Relaxed crystal structures

BaMoAgP3 (P4/mmm), relaxed in r2SCAN:
{"group": "P4/mmm", "cell": {"a": 4.265, "c": 13.862}, "sites": [["Ba", "2g", 0, 0, 0.2791], ["Mo", "1a", 0, 0, 0], ["Mo", "1c", 0.5, 0.5, 0], ["Ag", "2e", 0, 0.5, 0.5], ["P", "2h", 0.5, 0.5, 0.3904], ["P", "4i", 0, 0.5, 0.1001]]}

BaMoAgP3 (C2221), relaxed in r2SCAN:
{"group": "C222_1", "cell": {"a": 9.196, "b": 11.123, "c": 5.727}, "sites": [["Ba", "4b", 0, 0.6817, 0.25], ["Mo", "4a", 0.1475, 0, 0], ["Ag", "4a", 0.8297, 0, 0], ["P", "4b", 0, 0.1259, 0.25], ["P", "8c", 0.2947, 0.878, 0.2067]]}

BaMoAgP3 (P-1), relaxed in r2SCAN:
{"group": "P-1", "cell": {"a": 6.301, "b": 4.356, "c": 19.438, "alpha": 88.28, "beta": 91.88, "gamma": 110.85}, "sites": [["Ba", "2i", 0.56, 0.0582, 0.261], ["Ba", "2i", 0.1872, 0.3569, 0.4202], ["Mo", "2i", 0.0418, 0.1442, 0.0699], ["Mo", "2i", 0.5437, 0.1447, 0.0695], ["Ag", "2i", 0.0981, 0.3263, 0.2361], ["Ag", "2i", 0.7432, 0.6346, 0.4001], ["P", "2i", 0.1816, 0.7115, 0.0298], ["P", "2i", 0.6804, 0.7136, 0.0287], ["P", "2i", 0.3897, 0.4951, 0.1392], ["P", "2i", 0.8876, 0.5064, 0.1323], ["P", "2i", 0.0139, 0.7823, 0.3045], ["P", "2i", 0.6259, 0.0678, 0.4571]]}

BaMoAgP3 (P2), relaxed in r2SCAN:
{"group": "P2", "cell": {"a": 4.497, "b": 4.438, "c": 25.599, "beta": 92.21}, "sites": [["P", "1a", 0, 0, 0], ["P", "1c", 0.5, 0.5168, 0], ["Mo", "2e", 0.2597, 0.2646, 0.0706], ["Mo", "2e", 0.7611, 0.764, 0.0725], ["P", "2e", 0.2692, 0.7658, 0.1132], ["P", "2e", 0.7679, 0.2645, 0.1135], ["Ba", "2e", 0.292, 0.2647, 0.2151], ["P", "2e", 0.8058, 0.7647, 0.2716], ["Ag", "2e", 0.3126, 0.7647, 0.3227], ["Ag", "2e", 0.814, 0.2647, 0.3213], ["P", "2e", 0.3369, 0.2646, 0.3883], ["Ba", "2e", 0.8128, 0.7647, 0.4283], ["P", "2e", 0.2947, 0.2649, 0.4732]]}

BaMoAgP3 (P-1), relaxed in r2SCAN:
{"group": "P-1", "cell": {"a": 6.327, "b": 4.464, "c": 56.064, "alpha": 91.9, "beta": 88.57, "gamma": 110.45}, "sites": [["Mo", "2i", 0.0299, 0.1452, 0.0243], ["Mo", "2i", 0.5302, 0.1447, 0.0243], ["Mo", "2i", 0.7351, 0.0279, 0.0932], ["Mo", "2i", 0.2344, 0.0267, 0.0929], ["Mo", "2i", 0.7991, 0.3365, 0.1414], ["Mo", "2i", 0.3018, 0.3382, 0.1408], ["P", "2i", 0.1764, 0.7166, 0.0114], ["P", "2i", 0.6763, 0.7163, 0.0114], ["P", "2i", 0.3184, 0.3274, 0.0556], ["P", "2i", 0.818, 0.3274, 0.0557], ["P", "2i", 0.9463, 0.844, 0.0617], ["P", "2i", 0.4463, 0.8429, 0.0617], ["P", "2i", 0.5883, 0.4567, 0.106], ["P", "2i", 0.0895, 0.4583, 0.1065], ["P", "2i", 0.9427, 0.8892, 0.1277], ["P", "2i", 0.443, 0.8952, 0.1278], ["P", "2i", 0.1332, 0.6736, 0.1655], ["P", "2i", 0.6327, 0.6959, 0.1628], ["Ba", "2i", 0.285, 0.2623, 0.208], ["Ag", "2i", 0.8242, 0.527, 0.1986], ["P", "2i", 0.7376, 0, 0.2214], ["Ba", "2i", 0.8752, 0.5865, 0.2617], ["Ag", "2i", 0.4419, 0.8654, 0.2538], ["P", "2i", 0.3105, 0.3077, 0.2724], ["Ba", "2i", 0.4531, 0.8973, 0.3145], ["Ag", "2i", 0.023, 0.1794, 0.3066], ["P", "2i", 0.8866, 0.6191, 0.3254], ["Ba", "2i", 0.0284, 0.2076, 0.3675], ["Ag", "2i", 0.5987, 0.4896, 0.3595], ["P", "2i", 0.4611, 0.9289, 0.3782], ["Ba", "2i", 0.6057, 0.5186, 0.4202], ["Ag", "2i", 0.1762, 0.801, 0.4127], ["P", "2i", 0.0369, 0.2394, 0.4312], ["Ba", "2i", 0.1974, 0.8371, 0.4732], ["Ag", "2i", 0.7595, 0.1153, 0.4659], ["P", "2i", 0.6292, 0.5582, 0.4847]]}

BaMoAgP3 (Pm), relaxed in r2SCAN:
{"group": "Pm", "cell": {"a": 6.362, "b": 43.734, "c": 5.749, "beta": 90.33}, "sites": [["Mo", "1a", 0, 0, 0], ["Mo", "1a", 0.4995, 0, -0.0016], ["Mo", "1a", 0.25, 0, 0.4994], ["Mo", "1a", 0.7526, 0, 0.4987], ["Mo", "2c", -0.001, 0.0732, -0.0003], ["Mo", "2c", 0.4988, 0.072, -0.002], ["Mo", "2c", 0.2556, 0.0724, 0.5014], ["Mo", "2c", 0.7487, 0.0722, 0.4992], ["P", "2c", 0.0017, 0.0364, 0.3288], ["P", "2c", 0.5006, 0.0357, 0.3277], ["P", "2c", 0.2472, 0.0361, 0.8294], ["P", "2c", 0.7506, 0.036, 0.8288], ["P", "2c", 0.004, 0.1079, 0.3456], ["P", "2c", 0.5032, 0.1087, 0.3163], ["P", "2c", 0.2533, 0.1092, 0.8311], ["P", "2c", 0.7394, 0.1086, 0.8228], ["Ba", "2c", -0.037, 0.1635, 1.0518], ["Ba", "2c", 0.4734, 0.1698, 0.5883], ["P", "2c", 0.7085, 0.2356, 0.7552], ["P", "2c", 0.6293, 0.2208, 0.1062], ["P", "2c", -0.0548, 0.2041, 0.5856], ["P", "2c", -0.0505, 0.2295, 0.262], ["Ba", "2c", 0.2106, 0.2602, 0.8391], ["Ba", "2c", 0.7195, 0.2928, 0.3472], ["P", "2c", 0.0004, 0.3478, 0.5994], ["P", "2c", -0.0277, 0.3252, 0.9292], ["P", "2c", 0.2356, 0.3165, 0.4355], ["P", "2c", 0.2969, 0.3298, 0.0789], ["Ba", "2c", 0.4967, 0.3825, 0.672], ["Ba", "2c", 0.0215, 0.3924, 0.1606], ["P", "2c", 0.5192, 0.4199, 0.1685], ["P", "2c", 0.0229, 0.4277, 0.6666], ["Ag", "2c", 0.2815, 0.4558, 0.415], ["Ag", "2c", 0.7581, 0.4551, 0.4161], ["Ag", "2c", 0.2824, 0.4559, 0.9184], ["Ag", "2c", 0.7584, 0.4551, 0.9175], ["Ag", "1b", 0.0171, 0.5, 0.1668], ["Ag", "1b", 0.5239, 0.5, 0.1668], ["Ag", "1b", 0.0173, 0.5, 0.6672], ["Ag", "1b", 0.5228, 0.5, 0.6664]]}

BaMoAgP3 (P21/m), relaxed in r2SCAN:
{"group": "P2_1/m", "cell": {"a": 6.478, "b": 5.98, "c": 8.03, "beta": 107.3}, "sites": [["Ba", "2e", 0.4003, 0.25, 0.7707], ["Mo", "2a", 0, 0, 0], ["Ag", "2e", 0.8971, 0.25, 0.4614], ["P", "2e", 0.1333, 0.25, 0.251], ["P", "2e", 0.7672, 0.25, 0.1371], ["P", "2e", 0.8731, 0.25, 0.75]]}

BaMoAgP3 (Pm), relaxed in r2SCAN:
{"group": "Pm", "cell": {"a": 6.368, "b": 43.228, "c": 5.76, "beta": 89.49}, "sites": [["Mo", "1a", 0, 0, 0], ["Mo", "1a", 0.499, 0, 0], ["Mo", "1a", 0.2488, 0, 0.5033], ["Mo", "1a", 0.7485, 0, 0.501], ["Mo", "2c", -0.0009, 0.0735, 0.0025], ["Mo", "2c", 0.5008, 0.0735, 0.0024], ["Mo", "2c", 0.2478, 0.0731, 0.5049], ["Mo", "2c", 0.7488, 0.0726, 0.4968], ["P", "2c", 0.001, 0.0361, 0.3296], ["P", "2c", 0.4976, 0.0362, 0.3298], ["P", "2c", 0.2505, 0.0368, 0.8334], ["P", "2c", 0.7503, 0.0365, 0.8298], ["P", "2c", 0.0021, 0.11, 0.3369], ["P", "2c", 0.4937, 0.1097, 0.3396], ["P", "2c", 0.2511, 0.1102, 0.8399], ["P", "2c", 0.752, 0.109, 0.8099], ["Ba", "2c", -0.2663, 0.163, 0.113], ["Ba", "2c", 0.2395, 0.1721, 0.5557], ["P", "2c", 0.6331, 0.2183, 0.7427], ["P", "2c", -0.0478, 0.2352, 0.8022], ["P", "2c", 0.4445, 0.2263, 0.0831], ["P", "2c", 0.139, 0.2053, 0.0482], ["Ba", "2c", 0.8341, 0.2631, 0.304], ["Ba", "2c", 0.3373, 0.2882, 0.8002], ["P", "2c", 0.7261, 0.3256, 0.0052], ["P", "2c", 1.028, 0.3457, 0.0712], ["P", "2c", 0.5424, 0.3287, 0.3491], ["P", "2c", 0.2178, 0.314, 0.3013], ["Ba", "2c", 0.8966, 0.3833, 0.5704], ["Ba", "2c", 0.4153, 0.3905, 0.072], ["P", "2c", 0.8947, 0.4241, 0.0706], ["P", "2c", 0.4003, 0.4221, 0.5695], ["Ag", "2c", 0.6479, 0.4562, 0.3225], ["Ag", "2c", 1.1476, 0.4542, 0.3215], ["Ag", "2c", 0.6486, 0.4562, 0.8173], ["Ag", "2c", 1.1477, 0.4546, 0.8178], ["Ag", "1b", 0.3918, 0.5, 0.0702], ["Ag", "1b", 0.9022, 0.5, 0.0689], ["Ag", "1b", 0.3917, 0.5, 0.5705], ["Ag", "1b", 0.9049, 0.5, 0.569]]}

BaMoAgP3 (P1), no spin, relaxed in r2SCAN:
{"group": "P1", "cell": {"a": 6.448, "b": 28.567, "c": 5.768, "alpha": 87.09, "beta": 90.08, "gamma": 86.81}, "sites": [["P", "1a", 0, 0, 0.33], ["P", "1a", 0.4932, 0, 0.3307], ["P", "1a", 0.2489, 0, 0.8364], ["P", "1a", 0.7484, 0, 0.8285], ["Mo", "1a", 0.9839, 0.0556, 0.9868], ["Mo", "1a", 0.4863, 0.0557, 0.9872], ["Mo", "1a", 0.2326, 0.0556, 0.4919], ["Mo", "1a", 0.7336, 0.0546, 0.482], ["Mo", "1a", 0.0113, 0.9444, 0.0148], ["Mo", "1a", 0.5139, 0.9444, 0.0151], ["Mo", "1a", 0.2601, 0.9444, 0.52], ["Mo", "1a", 0.7606, 0.9454, 0.5097], ["P", "1a", 0.9728, 0.1098, 0.3065], ["P", "1a", 0.4647, 0.1096, 0.3096], ["P", "1a", 0.2221, 0.1104, 0.815], ["P", "1a", 0.7229, 0.1088, 0.7837], ["P", "1a", 0.0268, 0.8902, 0.3617], ["P", "1a", 0.519, 0.8904, 0.3647], ["P", "1a", 0.2766, 0.8896, 0.8708], ["P", "1a", 0.7766, 0.8912, 0.8387], ["Ba", "1a", 0.6849, 0.1908, 0.0693], ["Ba", "1a", 0.779, 0.8091, 0.1656], ["Ba", "1a", 0.1811, 0.2017, 0.4937], ["Ba", "1a", 0.2805, 0.7986, 0.5954], ["P", "1a", 0.5596, 0.2671, 0.6319], ["P", "1a", 0.6916, 0.7333, 0.7649], ["P", "1a", 0.8584, 0.2952, 0.6822], ["P", "1a", 0.0051, 0.7056, 0.8273], ["P", "1a", 0.3728, 0.2817, -0.0325], ["P", "1a", 0.5128, 0.7178, 0.1071], ["P", "1a", 0.0641, 0.2564, 0.9637], ["P", "1a", 0.1917, 0.7434, 0.0935], ["Ba", "1a", 0.7143, 0.3566, 0.152], ["Ba", "1a", 0.8947, 0.6439, 0.3285], ["Ba", "1a", 0.2159, 0.3684, 0.6393], ["Ba", "1a", 0.3949, 0.6314, 0.8219], ["P", "1a", 0.6843, 0.4184, 0.6289], ["P", "1a", 0.898, 0.5832, 0.8368], ["P", "1a", 0.1906, 0.4187, 0.1254], ["P", "1a", 0.3957, 0.5802, 0.335], ["Ag", "1a", 0.4332, 0.4655, 0.8721], ["Ag", "1a", 0.9212, 0.4653, 0.8683], ["Ag", "1a", 0.4281, 0.4681, 0.3655], ["Ag", "1a", 0.9224, 0.4619, 0.3642], ["Ag", "1a", 0.6697, 0.5375, 0.104], ["Ag", "1a", 0.1496, 0.5335, 0.1009], ["Ag", "1a", 0.6672, 0.5336, 0.5988], ["Ag", "1a", 0.1498, 0.5355, 0.5963]]}

BaMoAgP3 (Pc), relaxed in r2SCAN:
{"group": "Pc", "cell": {"a": 5.871, "b": 40.802, "c": 6.406, "beta": 89.87}, "sites": [["Mo", "2a", -0.0019, 0, 0.0006], ["Mo", "2a", 0.5001, 0, 0.2497], ["Mo", "2a", 0, 0.0772, 0], ["Mo", "2a", 0.0002, 0.0772, 0.5024], ["Mo", "2a", 0.5029, 0.0771, 0.2489], ["Mo", "2a", 0.4951, 0.0764, 0.7497], ["P", "2a", 0.3269, 0.038, 0.0013], ["P", "2a", 0.3271, 0.0381, 0.4982], ["P", "2a", 0.8298, 0.0387, 0.2511], ["P", "2a", 0.8271, 0.0383, 0.7509], ["P", "2a", 0.3321, 0.1152, 0.0016], ["P", "2a", 0.3351, 0.1151, 0.4954], ["P", "2a", 0.8393, 0.1156, 0.2519], ["P", "2a", 0.8079, 0.1144, 0.7529], ["Ba", "2a", 0.1085, 0.1716, 0.7346], ["Ba", "2a", 0.5449, 0.1794, 0.2326], ["P", "2a", 0.7013, 0.2255, 0.6277], ["P", "2a", 0.7582, 0.2438, 0.9377], ["P", "2a", 0.035, 0.2355, 0.4473], ["P", "2a", 0.0308, 0.2177, 0.1311], ["Ba", "2a", 0.2399, 0.2897, 0.8044], ["Ba", "2a", 0.7346, 0.2968, 0.307], ["P", "2a", 0.7347, 0.3309, 0.7897], ["P", "2a", 0.235, 0.3311, 0.2918], ["Ag", "2a", 0.9859, 0.3634, 0.0374], ["Ag", "2a", 0.9879, 0.3642, 0.546], ["Ag", "2a", 0.4832, 0.3639, 0.0381], ["Ag", "2a", 0.4814, 0.3646, 0.5461], ["P", "2a", 0.236, 0.4077, 0.7914], ["P", "2a", 0.7357, 0.4077, 0.2912], ["Ba", "2a", 0.7361, 0.4311, 0.791], ["Ba", "2a", 0.2355, 0.4309, 0.2898], ["P", "2a", 0.236, 0.4625, 0.7897], ["P", "2a", 0.7358, 0.4626, 0.29], ["Ag", "2a", 0.9857, 0.5, 0.0397], ["Ag", "2a", 0.4856, 0.5, 0.0394]]}

BaMoAgP3 (P-1), relaxed in r2SCAN:
{"group": "P-1", "cell": {"a": 5.859, "b": 5.925, "c": 29.019, "alpha": 90.01, "beta": 90, "gamma": 90.34}, "sites": [["Ba", "2i", 0.125, 0.1249, 0.3633], ["Ba", "2i", 0.1249, 0.6251, 0.069], ["Ba", "2i", 0.375, 0.375, 0.6367], ["Ba", "2i", 0.375, 0.8749, 0.9309], ["Mo", "2i", 0.125, 0.625, 0.1953], ["Mo", "2i", 0.125, 0.125, 0.2361], ["Mo", "2i", 0.3749, 0.3749, 0.7639], ["Mo", "2i", 0.3749, 0.8749, 0.8046], ["Ag", "2i", 0.1247, 0.1252, 0.5367], ["Ag", "2i", 0.125, 0.6248, 0.5343], ["Ag", "2i", 0.3746, 0.3752, 0.4633], ["Ag", "2i", 0.375, 0.8748, 0.4657], ["P", "2i", 0.0151, 0.5136, 0.731], ["P", "2i", 0.0148, 0.7369, 0.838], ["P", "2i", 0.1251, 0.1251, 0.017], ["P", "2i", 0.1249, 0.6249, 0.4125], ["P", "2i", 0.2353, 0.0132, 0.7309], ["P", "2i", 0.2342, 0.236, 0.8378], ["P", "2i", 0.2649, 0.987, 0.162], ["P", "2i", 0.2651, 0.7637, 0.269], ["P", "2i", 0.3749, 0.875, 0.5871], ["P", "2i", 0.3752, 0.375, 0.9829], ["P", "2i", 0.4843, 0.4862, 0.1622], ["P", "2i", 0.4853, 0.2634, 0.2691]]}
